Relaxed structures from a DFT study of interstitial As in GaAs (F-43m)

They can include metastable forms, forms that only their symmetry keeps from distorting, and reference structures, such as a clean host or a free molecule. Many lattices were held, and may come from another functional. Learned potentials proposed many of the starting structures, and made any amorphous part.

A supercell with the defect (109 As and 108 Ga atoms, charge +1), relaxed in r2SCAN:
217
Lattice="0 0 -17.0037 17.0042 0 0 0 -17.0043 0" pbc="T T T"
Ga 2.871 -14.155 -16.99
Ga 8.459 -14.143 -16.982
Ga 5.665 -11.317 -16.991
Ga 11.336 -11.338 -16.999
Ga 2.82 -8.504 -16.995
Ga 8.512 -8.508 -16.994
Ga 5.668 -5.693 -16.987
Ga 11.339 -5.673 -16.993
Ga 2.88 -2.855 -16.983
Ga 8.461 -2.853 -16.985
Ga 5.668 0 -16.985
Ga 0.184 -16.986 -16.877
Ga 11.125 -16.97 -16.866
As 7.071 -15.582 -15.566
As 12.734 -15.615 -15.6
As 9.916 -12.751 -15.585
As 15.582 -12.788 -15.613
As 4.262 -12.735 -15.571
As 1.405 -9.923 -15.582
As 7.09 -9.915 -15.579
As 12.757 -9.923 -15.588
As 4.239 -7.093 -15.578
As 9.926 -7.09 -15.579
As 15.584 -7.078 -15.59
As 7.07 -4.274 -15.564
As 1.418 -4.25 -15.588
As 12.766 -4.228 -15.61
As 4.271 -1.425 -15.561
As 15.601 -1.384 -15.607
As 1.527 -15.55 -15.485
As 9.81 -1.444 -15.487
Ga 0.004 -14.166 -14.154
Ga 5.665 -14.16 -14.152
Ga 11.336 -14.168 -14.175
Ga 14.173 -11.351 -14.181
Ga 2.829 -11.33 -14.162
Ga 8.504 -11.332 -14.162
Ga 5.667 -8.503 -14.164
Ga 11.341 -8.508 -14.164
Ga 16.997 -8.499 -14.17
Ga 2.824 -5.673 -14.165
Ga 8.509 -5.678 -14.159
Ga 14.16 -5.66 -14.178
Ga 11.339 -2.844 -14.164
Ga 16.997 -2.831 -14.18
Ga 14.173 -0.005 -14.168
Ga 8.439 -16.998 -14.101
Ga 5.668 -2.851 -14.145
Ga 2.892 -0.014 -14.106
As 9.921 -15.586 -12.751
As 15.584 -15.587 -12.753
As 12.754 -12.756 -12.756
As 4.25 -9.918 -12.751
As 15.582 -9.922 -12.76
As 1.409 -7.087 -12.751
As 12.756 -7.084 -12.754
As 15.584 -4.248 -12.76
As 1.412 -1.42 -12.751
As 12.753 -1.418 -12.754
As 4.275 -15.579 -12.715
As 1.412 -12.744 -12.746
As 7.09 -12.748 -12.747
As 9.922 -9.919 -12.75
As 7.085 -7.089 -12.749
As 4.239 -4.26 -12.745
As 9.926 -4.259 -12.748
As 7.058 -1.431 -12.709
Ga 2.828 -14.164 -11.332
Ga 8.512 -14.164 -11.336
Ga 14.17 -14.169 -11.337
Ga 5.668 -11.333 -11.335
Ga 11.34 -11.334 -11.338
Ga 17.001 -11.326 -11.336
Ga 2.832 -8.501 -11.338
Ga 8.503 -8.504 -11.334
Ga 14.17 -8.502 -11.336
Ga 5.667 -5.673 -11.335
Ga 11.342 -5.674 -11.33
Ga 16.997 -5.667 -11.339
Ga 2.82 -2.843 -11.334
Ga 8.512 -2.844 -11.33
Ga 14.171 -2.836 -11.337
Ga -0.001 0 -11.336
Ga 5.666 -0.002 -11.311
Ga 11.337 -0.001 -11.337
As 1.415 -15.586 -9.92
As 7.084 -15.58 -9.93
As 12.754 -15.587 -9.919
As 4.248 -12.748 -9.922
As 9.925 -12.749 -9.919
As 15.584 -12.748 -9.922
As 1.415 -9.916 -9.922
As 7.086 -9.919 -9.919
As 12.755 -9.92 -9.918
As 4.25 -7.087 -9.921
As 9.922 -7.088 -9.919
As 15.582 -7.078 -9.916
As 1.405 -4.256 -9.915
As 7.09 -4.259 -9.923
As 12.757 -4.25 -9.915
As 4.25 -1.427 -9.93
As 9.923 -1.418 -9.919
As 15.585 -1.417 -9.918
Ga 2.862 -17 -8.531
Ga 0.005 -14.155 -8.513
Ga 5.675 -14.161 -8.516
Ga 11.337 -14.171 -8.507
Ga 2.834 -11.329 -8.509
Ga 8.507 -11.332 -8.506
Ga 14.167 -11.34 -8.499
Ga 5.668 -8.503 -8.505
Ga 11.34 -8.5 -8.504
Ga 17.001 -8.502 -8.512
Ga 2.828 -5.676 -8.509
Ga 8.504 -5.676 -8.506
Ga 14.173 -5.656 -8.487
Ga 5.665 -2.847 -8.521
Ga 11.336 -2.839 -8.5
Ga 17.001 -2.832 -8.5
Ga 8.472 -0.01 -8.534
Ga 14.169 -0.001 -8.506
As 4.266 -15.583 -7.104
As 9.856 -15.571 -7.135
As 15.599 -15.589 -7.094
As 12.755 -12.766 -7.073
As 1.422 -12.749 -7.089
As 7.079 -12.742 -7.097
As 4.248 -9.916 -7.09
As 9.925 -9.919 -7.09
As 15.584 -9.916 -7.09
As 1.412 -7.092 -7.095
As 7.09 -7.091 -7.09
As 12.754 -7.081 -7.082
As 4.262 -4.267 -7.104
As 9.916 -4.253 -7.087
As 15.582 -4.224 -7.05
As 1.474 -1.429 -7.128
As 7.067 -1.423 -7.106
As 12.741 -1.4 -7.077
Ga 0.14 -16.932 -5.761
Ga 8.472 -14.162 -5.676
Ga 14.214 -14.169 -5.669
Ga 2.88 -14.144 -5.695
Ga 0.005 -11.325 -5.683
Ga 5.675 -11.322 -5.677
Ga 11.337 -11.331 -5.668
Ga 2.828 -8.506 -5.674
Ga 8.512 -8.502 -5.674
Ga 14.17 -8.501 -5.669
Ga 0.003 -5.683 -5.672
Ga 5.665 -5.686 -5.678
Ga 11.336 -5.663 -5.67
Ga 8.459 -2.856 -5.695
Ga 2.871 -2.848 -5.684
Ga 5.667 -0.001 -5.681
Ga 11.209 -0.021 -5.747
Ga 14.143 -2.8 -5.633
As 12.523 -15.466 -4.372
As 15.903 -1.512 -4.394
As 1.501 -15.571 -4.268
As 7.07 -15.582 -4.256
As 4.266 -12.734 -4.256
As 9.856 -12.703 -4.268
As 1.415 -9.918 -4.252
As 7.084 -9.908 -4.259
As 12.754 -9.919 -4.251
As 4.275 -7.123 -4.26
As 9.921 -7.087 -4.252
As 15.584 -7.084 -4.251
As 1.527 -4.353 -4.288
As 7.071 -4.272 -4.257
As 4.266 -1.425 -4.257
As 9.846 -1.429 -4.271
As 15.599 -12.744 -4.249
As 12.734 -4.238 -4.223
Ga 0.14 -14.077 -2.906
Ga 0.183 -2.961 -2.852
Ga 11.125 -2.972 -2.869
Ga 5.667 -14.157 -2.833
Ga 11.209 -14.091 -2.813
Ga 2.862 -11.307 -2.838
Ga 8.472 -11.305 -2.824
Ga 14.169 -11.332 -2.833
Ga -0.001 -8.502 -2.834
Ga 5.666 -8.527 -2.832
Ga 11.337 -8.501 -2.833
Ga 2.893 -5.732 -2.82
Ga 8.439 -5.737 -2.84
Ga 14.173 -5.67 -2.829
Ga 5.668 -2.853 -2.834
Ga 13.177 -0.051 -2.782
Ga 2.879 -0.011 -2.823
Ga 8.457 -0.003 -2.83
As 15.33 -0.631 -2.203
As 4.266 -15.581 -1.409
As 9.846 -15.567 -1.405
As 12.742 -12.761 -1.434
As 1.474 -12.71 -1.405
As 7.067 -12.732 -1.411
As 4.25 -9.908 -1.407
As 9.923 -9.92 -1.416
As 15.585 -9.921 -1.417
As 1.412 -7.087 -1.414
As 7.058 -7.129 -1.403
As 12.753 -7.084 -1.416
As 9.81 -4.351 -1.39
As 4.271 -4.276 -1.409
As 15.601 -4.231 -1.449
As 1.488 -1.436 -1.398
As 7.069 -1.426 -1.408
As 15.903 -15.445 -1.322
As 12.287 -1.605 -1.229
Ga 14.174 -2.775 -0.059
Ga 14.143 -14.205 -0.034
Ga 17.001 -11.339 -0.002
Ga 14.171 -8.501 0.002
Ga 16.997 -5.658 -0.003
